Relaxed structures from a DFT study of Al substituting for Rh at the asymmetric 52.2° grain boundary (3 -4 0)/(2 -11 10) (Σ75) in CsCl-type RhAl

They can include metastable forms and reference structures, such as a clean host or a free molecule. Learned potentials proposed many of the starting structures, and made any amorphous part.

A form of the boundary (Al167Rh151), relaxed in r2SCAN:
318
Lattice="8.9356 0 -0.0101 -2.9785 14.8927 0.0041 -2.0098 7.8334 32.624" pbc="T T T"
Rh 0 0 0
Rh 5.919 0.011 -0.006
Rh 0.001 14.883 0.008
Al -1.482 12.814 0.32
Al 1.497 12.818 0.321
Al 4.476 12.817 0.318
Rh 0.006 10.726 0.601
Rh 2.986 10.721 0.606
Rh 5.969 10.723 0.596
Al -1.487 8.635 0.907
Al 1.493 8.633 0.904
Al 4.468 8.634 0.904
Rh -0.008 6.553 1.184
Rh 2.973 6.553 1.182
Rh 5.95 6.555 1.182
Al 1.48 4.468 1.48
Al 4.453 4.468 1.475
Al 7.433 4.469 1.485
Rh -0.009 2.376 1.762
Rh 2.974 2.365 1.756
Rh 5.947 2.367 1.769
Al -1.486 15.179 2.106
Al 1.494 15.178 2.11
Al 4.472 15.179 2.102
Rh 0.012 13.106 2.408
Rh 2.99 13.12 2.376
Rh 5.974 13.099 2.395
Al -1.477 11.017 2.695
Al 1.486 11.017 2.677
Al 4.495 11.015 2.666
Rh 0.005 8.932 2.986
Rh 2.975 8.92 2.982
Rh 5.956 8.938 2.979
Al 1.464 6.846 3.295
Al 4.458 6.849 3.297
Al 7.428 6.849 3.289
Rh -0.023 4.764 3.541
Rh 2.958 4.763 3.526
Rh 5.929 4.763 3.536
Al 1.488 2.667 3.82
Al 4.448 2.672 3.831
Al 7.422 2.659 3.823
Rh -2.966 15.472 4.159
Rh 0.009 15.469 4.199
Rh 2.986 15.462 4.2
Al 4.505 13.404 4.513
Al -1.447 13.394 4.559
Al 1.497 13.401 4.554
Rh 3.007 11.307 4.664
Rh 0.015 11.313 4.764
Rh 5.984 11.31 4.752
Al -1.468 9.211 5.083
Al 4.418 9.218 5.126
Al 1.529 9.208 5.154
Rh 5.933 7.126 5.35
Rh -0.045 7.138 5.363
Rh 2.945 7.126 5.351
Al 7.366 5.076 5.642
Al 1.456 5.083 5.652
Al 4.432 5.085 5.71
Rh -0.032 2.938 5.819
Rh 5.919 2.948 5.87
Rh 2.959 2.987 5.865
Al -1.423 15.754 6.303
Al 1.5 15.748 6.356
Al 4.451 15.731 6.391
Rh 3.034 13.66 6.6
Rh 5.999 13.696 6.574
Al 1.66 11.507 6.709
Al 4.449 11.516 6.751
Rh 0.102 13.637 6.797
Al -1.47 11.574 6.9
Rh 5.991 9.448 7.052
Rh 0.068 9.515 7.141
Al 4.375 7.516 7.435
Al 1.366 7.379 7.514
Rh -0.136 5.364 7.668
Al 7.418 3.229 7.79
Al 1.355 3.378 7.804
Rh 5.866 5.378 7.818
Al 4.412 3.232 7.875
Rh 2.873 5.436 7.864
Al -1.581 7.525 7.884
Rh -2.816 16.025 8.32
Al 2.032 9.608 8.646
Al 5.758 10.88 8.931
Rh 3.142 11.822 8.897
Al 4.872 13.741 8.935
Al 2.082 14.293 8.851
Al 0.532 11.921 8.969
Al -0.438 15.03 8.963
Rh -1.683 12.92 9.113
Al 3.954 16.222 9.712
Rh -0.425 3.463 9.945
Al 0.971 5.594 9.949
Rh 1.394 16.731 9.865
Al 6.057 4.031 9.992
Al 3.442 4.518 10.049
Al -1.149 17.221 10.046
Al 5.003 6.863 10.116
Rh 7.448 6.233 10.188
Rh 2.518 7.631 10.172
Al -0.04 8.378 10.306
Rh 6.384 9.001 10.497
Al 3.903 9.76 10.662
Rh 1.412 10.455 10.873
Al -1.117 11.122 10.913
Rh 5.352 11.865 11.08
Al 2.894 12.546 11.232
Rh 0.429 13.22 11.207
Al -2.057 13.953 11.343
Rh 4.435 14.546 11.576
Al 1.98 15.182 11.667
Al -3.014 16.603 11.817
Rh -0.513 15.86 11.882
Rh 3.473 17.297 11.945
Rh 1.562 3.846 12.034
Al 3.986 2.995 12.083
Al -0.998 4.535 12.115
Rh 5.357 5.177 12.138
Al 2.935 5.967 12.267
Rh 0.488 6.623 12.326
Al 6.91 7.303 12.393
Rh 4.426 7.989 12.519
Al 1.963 8.681 12.589
Rh -0.536 9.396 12.745
Al 5.913 10.074 12.828
Rh 3.44 10.779 13.04
Al 0.92 11.501 13.114
Rh -1.551 12.173 13.254
Al 4.917 12.863 13.398
Rh 2.414 13.531 13.528
Al -0.037 14.194 13.623
Rh -2.513 14.934 13.741
Al 3.954 15.621 13.817
Rh 1.493 16.302 13.973
Al -1.022 17.032 14.002
Al 5.936 3.528 14.145
Rh -3.494 17.731 14.077
Rh 3.452 4.222 14.238
Al 0.963 4.926 14.271
Rh 7.404 5.62 14.35
Al 4.933 6.312 14.437
Rh 2.445 7.012 14.545
Al -0.034 7.702 14.614
Rh 6.423 8.392 14.725
Al 3.947 9.079 14.841
Rh 1.453 9.781 14.959
Al -1.032 10.472 15.068
Rh 5.431 11.163 15.218
Al 2.944 11.858 15.345
Rh 0.453 12.544 15.468
Al -2.023 13.249 15.577
Rh 4.437 13.94 15.697
Al 1.959 14.621 15.814
Rh -0.524 15.328 15.908
Al -3.006 16.025 15.99
Rh 3.461 16.718 16.1
Al 0.968 17.419 16.167
Rh -1.525 18.113 16.242
Al 7.912 3.918 16.301
Rh 5.435 4.614 16.384
Al 2.943 5.309 16.459
Rh 0.45 6.01 16.526
Al 6.916 6.703 16.636
Rh 4.434 7.399 16.718
Al 1.952 8.107 16.811
Rh -0.527 8.788 16.929
Al 5.933 9.478 17.049
Rh 3.458 10.184 17.157
Al 0.966 10.869 17.281
Rh -1.521 11.565 17.408
Al 4.942 12.255 17.557
Rh 2.458 12.946 17.666
Al -0.036 13.648 17.785
Rh -2.513 14.336 17.901
Al 3.944 15.026 18.011
Rh 1.465 15.716 18.081
Al -1.022 16.416 18.189
Rh -3.494 17.108 18.275
Al 2.948 17.802 18.355
Rh 0.459 18.505 18.388
Rh 7.404 4.997 18.549
Al -2.026 19.2 18.48
Al 4.932 5.696 18.624
Rh 2.417 6.426 18.652
Al -0.044 7.107 18.808
Rh 6.423 7.794 18.885
Al 3.948 8.534 19.002
Rh 1.496 9.197 19.098
Al -1.007 9.864 19.227
Rh 5.461 10.555 19.372
Al 2.991 11.227 19.512
Rh 0.471 11.948 19.585
Al -2.002 12.654 19.797
Rh 4.447 13.331 19.88
Al 1.948 14.046 20.037
Rh -0.516 14.739 20.106
Al -3 15.424 20.232
Rh 3.422 16.105 20.299
Al 0.975 16.76 20.358
Rh -1.447 17.551 20.487
Al 4.908 18.193 20.511
Al -0.075 19.733 20.542
Rh 2.348 18.882 20.592
Rh 0.437 5.431 20.68
Rh 4.423 6.868 20.744
Al 6.924 6.125 20.808
Al 1.93 7.545 20.959
Rh -0.524 8.182 21.05
Al 5.967 8.774 21.283
Rh 3.481 9.508 21.418
Al 1.016 10.182 21.394
Rh -1.442 10.862 21.545
Al 5.027 11.606 21.713
Rh 2.498 12.272 21.752
Al 0.007 12.967 21.964
Rh -2.474 13.726 22.129
Al 3.951 14.35 22.32
Rh -3.538 16.494 22.438
Rh 1.393 15.097 22.454
Al -1.092 15.865 22.51
Al 5.06 5.507 22.58
Al 0.469 18.21 22.577
Al -2.147 18.696 22.634
Al 2.939 17.134 22.676
Rh 4.336 19.264 22.681
Rh 2.516 5.997 22.761
Al -0.044 6.506 22.914
Rh 5.593 9.808 23.512
Al 4.348 7.698 23.663
Al -0.962 8.987 23.69
Al 3.378 10.807 23.657
Rh 0.768 10.905 23.728
Al -1.848 11.848 23.694
Al 1.828 8.435 23.775
Al 1.879 13.12 23.979
Rh 6.726 6.703 24.305
Al 5.492 15.203 24.741
Rh -1.956 17.35 24.808
Rh 1.038 17.292 24.761
Al 2.555 19.349 24.821
Al -3.508 19.498 24.836
Al -0.502 19.495 24.751
Rh 4.046 17.363 24.958
Al 2.544 15.349 25.112
Al -0.465 15.211 25.191
Rh 3.842 13.213 25.485
Rh -2.08 13.28 25.574
Al 5.381 11.154 25.726
Rh 3.809 9.091 25.828
Al -0.539 11.212 25.874
Al 2.25 11.221 25.916
Rh 0.876 9.067 26.025
Rh -2.088 9.032 26.052
Al -0.541 6.997 26.234
Al 2.411 6.979 26.269
Al 5.334 6.973 26.322
Rh 0.951 19.741 26.76
Rh -2.008 19.78 26.755
Rh 3.942 19.79 26.807
Al -0.522 17.643 26.916
Al 2.455 17.645 26.974
Al -3.456 17.652 26.983
Rh -2.023 15.602 27.276
Rh 0.965 15.601 27.274
Rh 3.955 15.59 27.263
Al -0.508 13.51 27.499
Al 2.381 13.52 27.471
Al 5.378 13.517 27.542
Rh -2.074 11.418 27.874
Rh 3.896 11.414 27.862
Rh 0.903 11.42 27.962
Al -0.594 9.324 28.113
Al 2.413 9.326 28.071
Al 5.357 9.334 28.067
Rh 0.924 7.266 28.425
Rh 3.901 7.259 28.426
Rh 6.876 7.256 28.467
Al -3.511 20.068 28.802
Al -0.538 20.055 28.794
Al 2.422 20.06 28.806
Rh -2.018 17.965 29.089
Rh 0.952 17.965 29.1
Rh 3.934 17.964 29.084
Al -3.518 15.879 29.336
Al -0.548 15.879 29.329
Al 2.447 15.882 29.331
Rh -2.046 13.79 29.646
Rh 0.936 13.808 29.644
Rh 3.906 13.796 29.639
Al 2.424 11.711 29.948
Al 5.387 11.711 29.931
Al -0.584 11.713 29.96
Rh -2.064 9.628 30.231
Rh 0.921 9.608 30.25
Rh 3.899 9.621 30.218
Al -0.562 7.548 30.524
Al 2.416 7.549 30.516
Al 5.397 7.548 30.519
Rh -2.037 20.361 30.857
Rh 0.936 20.362 30.869
Rh 3.919 20.352 30.864
Al -3.523 18.258 31.141
Al 2.431 18.26 31.146
Al -0.543 18.26 31.15
Rh -2.04 16.173 31.444
Rh 0.938 16.174 31.443
Rh 3.918 16.175 31.441
Al -0.557 14.094 31.721
Al 2.417 14.095 31.721
Al 5.397 14.093 31.719
Rh -2.059 12.005 32.029
Rh 0.924 12.006 32.019
Rh 3.904 12.002 32.024
Al -0.566 9.911 32.308
Al 2.414 9.91 32.304
Al 5.393 9.914 32.305

A form of the boundary (Al167Rh151), relaxed in r2SCAN:
318
Lattice="8.9356 0 -0.0054 -2.9785 14.8927 0.0044 -1.8855 7.8783 32.5806" pbc="T T T"
Rh 0 0 0
Rh 0.001 14.885 0.008
Al -1.481 12.813 0.323
Al 1.499 12.815 0.321
Al 4.477 12.815 0.319
Rh 0.01 10.721 0.605
Rh 2.988 10.715 0.609
Rh 5.969 10.717 0.603
Al -1.486 8.63 0.906
Al 1.495 8.629 0.904
Al 4.468 8.63 0.905
Rh -0.007 6.556 1.189
Rh 2.972 6.558 1.189
Rh 5.949 6.558 1.185
Al 1.475 4.472 1.474
Al 4.451 4.472 1.472
Al 7.433 4.473 1.47
Rh -0.013 2.379 1.755
Rh 2.972 2.37 1.755
Rh 5.945 2.369 1.762
Al -1.488 15.18 2.103
Al 1.496 15.177 2.107
Al 4.472 15.18 2.1
Rh 0.014 13.103 2.4
Rh 2.992 13.119 2.374
Rh 5.975 13.102 2.39
Al -1.473 11.017 2.693
Al 1.49 11.015 2.678
Al 4.497 11.015 2.667
Rh 0.011 8.928 2.991
Rh 2.977 8.909 3.002
Rh 5.954 8.932 2.991
Al 1.474 6.851 3.323
Al 4.451 6.853 3.323
Al 7.42 6.853 3.304
Rh -0.034 4.766 3.528
Rh 2.952 4.768 3.522
Rh 5.936 4.767 3.526
Al 1.477 2.66 3.81
Al 4.451 2.663 3.825
Al 7.41 2.66 3.817
Rh -2.968 15.478 4.157
Rh 0.01 15.459 4.186
Rh 2.989 15.463 4.198
Al -1.444 13.401 4.548
Al 1.501 13.405 4.549
Al 4.509 13.409 4.508
Rh 3.013 11.305 4.66
Rh 5.992 11.321 4.743
Rh 0.022 11.321 4.757
Al -1.452 9.215 5.068
Al 4.426 9.222 5.125
Al 1.537 9.202 5.169
Rh -0.052 7.138 5.375
Rh 5.921 7.132 5.396
Rh 2.948 7.073 5.48
Al 4.477 5.038 5.613
Al 1.417 5.051 5.605
Al 7.349 5.09 5.673
Rh -0.065 2.938 5.809
Rh 2.945 2.98 5.844
Rh 5.912 2.949 5.878
Al -1.42 15.749 6.304
Al 1.498 15.753 6.349
Al 4.459 15.741 6.417
Rh 3.044 13.671 6.589
Rh 6.006 13.708 6.571
Al 1.671 11.526 6.696
Al 4.456 11.524 6.747
Rh 0.111 13.658 6.799
Al -1.458 11.621 6.886
Rh 6.035 9.5 7.034
Rh 0.061 9.568 7.142
Al 1.279 7.458 7.537
Al 4.348 7.804 7.562
Rh -0.067 5.351 7.655
Al 1.341 3.319 7.756
Al 7.387 3.286 7.796
Al 2.981 5.546 7.825
Al 4.363 3.186 7.896
Rh 5.631 5.451 7.878
Al 7.331 7.514 7.88
Rh -2.788 16.019 8.354
Al 2.071 9.632 8.624
Al 2.072 14.301 8.832
Al 5.799 10.911 8.92
Rh 3.154 11.853 8.886
Al 4.894 13.741 8.932
Al 0.552 11.918 8.955
Al -0.437 15.102 9.024
Rh -1.641 12.953 9.112
Al 3.995 16.24 9.691
Rh 1.496 16.661 9.835
Rh -0.429 3.488 9.929
Al 2.018 2.565 10.025
Al 6.018 4.062 10.011
Rh 3.551 4.652 10.004
Al 1.065 5.539 9.973
Al 5.049 6.816 10.138
Rh 2.602 7.618 10.075
Rh 7.511 6.245 10.164
Al 0.011 8.386 10.279
Rh 6.426 9.009 10.471
Al 3.951 9.772 10.649
Rh 1.466 10.464 10.863
Al -1.071 11.131 10.904
Rh 5.403 11.877 11.068
Al 2.954 12.565 11.222
Rh 0.488 13.24 11.187
Al -1.995 13.958 11.345
Rh 4.503 14.572 11.551
Al 2.044 15.197 11.671
Al -2.929 16.619 11.732
Rh -0.461 15.902 11.818
Rh 3.538 17.32 11.927
Al 4.036 3.088 11.983
Rh 1.562 3.859 12.071
Al -0.94 4.565 12.106
Rh 5.493 5.212 12.219
Al 3.029 5.944 12.182
Rh 0.569 6.648 12.304
Al 6.986 7.332 12.373
Rh 4.485 8.003 12.502
Al 2.031 8.694 12.577
Rh -0.47 9.411 12.73
Al 5.975 10.086 12.811
Rh 3.501 10.794 13.025
Al 0.983 11.52 13.098
Rh -1.487 12.189 13.236
Al 4.981 12.885 13.379
Rh 2.48 13.553 13.509
Al 0.026 14.23 13.584
Rh -2.445 14.96 13.708
Al 4.022 15.646 13.789
Rh 1.555 16.344 13.924
Al -0.946 17.051 13.968
Rh -3.422 17.751 14.047
Al 6.006 3.548 14.134
Rh 3.519 4.244 14.215
Al 1.033 4.957 14.272
Rh 7.488 5.647 14.356
Al 5.001 6.338 14.439
Rh 2.519 7.026 14.517
Al 0.039 7.724 14.6
Rh 6.493 8.415 14.713
Al 4.016 9.098 14.828
Rh 1.524 9.8 14.945
Al -0.962 10.493 15.051
Rh 5.499 11.185 15.198
Al 3.012 11.879 15.328
Rh 0.52 12.572 15.441
Al -1.955 13.275 15.549
Rh 4.504 13.966 15.669
Al 2.023 14.658 15.785
Rh -0.453 15.355 15.873
Al -2.935 16.049 15.957
Rh 3.529 16.743 16.063
Al 1.037 17.445 16.139
Rh -1.452 18.137 16.213
Al 7.983 3.942 16.284
Rh 5.524 4.634 16.366
Al 3.035 5.326 16.44
Rh 0.542 6.028 16.517
Al 7.007 6.722 16.623
Rh 4.525 7.416 16.706
Al 2.049 8.112 16.795
Rh -0.432 8.805 16.911
Al 6.027 9.496 17.03
Rh 3.552 10.199 17.139
Al 1.059 10.892 17.252
Rh -1.427 11.586 17.382
Al 5.033 12.278 17.528
Rh 2.548 12.971 17.634
Al 0.056 13.673 17.752
Rh -2.421 14.356 17.866
Al 4.033 15.047 17.979
Rh 1.552 15.745 18.062
Al -0.929 16.433 18.141
Rh -3.416 17.124 18.224
Al 3.038 17.814 18.307
Rh 0.552 18.527 18.364
Al -1.934 19.223 18.445
Rh 7.493 5.02 18.532
Al 5.018 5.72 18.611
Rh 2.516 6.427 18.655
Al 0.049 7.125 18.791
Rh 6.516 7.811 18.871
Al 4.046 8.541 18.996
Rh 1.592 9.218 19.07
Al -0.909 9.886 19.201
Rh 5.558 10.582 19.344
Al 3.088 11.251 19.481
Rh 0.571 11.977 19.555
Al -1.904 12.685 19.768
Rh 4.542 13.36 19.85
Al 2.041 14.077 20.003
Rh -0.414 14.768 20.078
Al -2.915 15.439 20.206
Rh 3.503 16.123 20.275
Al 1.043 16.827 20.397
Rh -1.422 17.559 20.361
Al 5.011 18.206 20.473
Rh 2.51 18.912 20.508
Al 0.035 19.683 20.597
Rh 0.534 5.451 20.652
Al 7.001 6.152 20.847
Rh 4.533 6.869 20.762
Al 2.028 7.574 20.909
Rh -0.432 8.199 21.029
Al 6.067 8.813 21.234
Rh 3.584 9.531 21.392
Al 1.118 10.206 21.358
Rh -1.331 10.894 21.512
Al 5.143 11.64 21.676
Rh 2.606 12.307 21.716
Al 0.12 12.999 21.93
Rh -2.354 13.762 22.108
Al 4.06 14.385 22.301
Al -0.978 15.955 22.442
Rh -3.439 16.526 22.416
Rh 1.47 15.153 22.505
Al 3.006 17.232 22.606
Rh 0.521 18.119 22.575
Al -1.946 18.709 22.569
Al 2.054 20.206 22.555
Rh 2.576 6.11 22.744
Rh 4.501 19.283 22.65
Al 0.077 6.531 22.888
Rh 5.713 9.818 23.468
Al 4.509 7.669 23.556
Al -0.822 9.03 23.648
Al 3.52 10.853 23.624
Al 2 8.47 23.748
Rh 0.917 10.918 23.693
Al -1.727 11.86 23.659
Al 2 13.139 23.955
Rh 6.86 6.752 24.226
Al -3.26 15.257 24.7
Rh -1.559 17.32 24.702
Al -0.291 19.585 24.684
Al 1.09 17.225 24.755
Al -3.316 19.485 24.783
Al 2.731 19.452 24.823
Rh 4.139 17.42 24.925
Al -0.276 14.967 25.018
Al 2.793 15.313 25.043
Rh 4.01 13.203 25.438
Rh -1.963 13.271 25.546
Al 5.529 11.15 25.694
Rh 3.961 9.113 25.781
Al -0.384 11.247 25.833
Al 2.401 11.245 25.884
Rh -1.934 9.063 26.009
Rh 1.027 9.1 25.99
Al -0.387 7.03 26.162
Al 2.573 7.018 26.23
Al 5.492 7.022 26.275
Rh -1.84 19.822 26.702
Rh 1.126 19.791 26.735
Rh 4.136 19.833 26.77
Al -3.277 17.681 26.907
Al -0.405 17.733 26.967
Al 2.654 17.72 26.975
Rh 1.123 15.698 27.1
Rh -1.849 15.639 27.184
Rh 4.124 15.633 27.204
Al 2.535 13.569 27.411
Al -0.354 13.549 27.454
Al 5.524 13.556 27.512
Rh -1.92 11.45 27.837
Rh 4.05 11.45 27.823
Rh 1.059 11.466 27.92
Al 2.571 9.366 28.03
Al 5.516 9.37 28.031
Al -0.437 9.362 28.071
Rh 1.083 7.308 28.381
Rh 4.062 7.312 28.394
Rh 7.04 7.293 28.423
Al -3.338 20.111 28.763
Al -0.379 20.108 28.755
Al 2.594 20.111 28.769
Rh -1.864 18.004 29.054
Rh 1.12 18.003 29.058
Rh 4.106 18.005 29.052
Al -3.348 15.918 29.275
Al -0.379 15.918 29.256
Al 2.598 15.92 29.257
Rh -1.883 13.839 29.589
Rh 4.061 13.843 29.589
Rh 1.095 13.862 29.577
Al -0.426 11.756 29.913
Al 2.582 11.756 29.902
Al 5.545 11.754 29.886
Rh -1.903 9.669 30.189
Rh 1.08 9.652 30.206
Rh 4.057 9.668 30.179
Al -0.4 7.591 30.48
Al 2.576 7.594 30.473
Al 5.559 7.591 30.477
Rh -1.873 20.402 30.817
Rh 1.1 20.401 30.825
Rh 4.084 20.392 30.825
Al -3.361 18.298 31.11
Al -0.38 18.299 31.108
Al 2.596 18.299 31.106
Rh -1.877 16.213 31.395
Rh 1.1 16.213 31.391
Rh 4.078 16.215 31.391
Al -0.396 14.141 31.674
Al 2.576 14.142 31.676
Al 5.558 14.141 31.673
Rh -1.898 12.054 31.977
Rh 1.084 12.056 31.971
Rh 4.062 12.05 31.975
Al -0.405 9.956 32.261
Al 2.572 9.956 32.258
Al 5.552 9.958 32.257
Rh 4.071 7.886 32.572
